Relaxed crystal structures

RhGeTe4 (P2/m), relaxed in r2SCAN+rVV10:
{"group": "P2/m", "cell": {"a": 5.385, "b": 4.02, "c": 6.996, "beta": 88.98}, "sites": [["Rh", "1a", 0, 0, 0], ["Ge", "1f", 0, 0.5, 0.5], ["Te", "2m", 0.2774, 0, 0.6863], ["Te", "2n", 0.2603, 0.5, 0.1494]]}
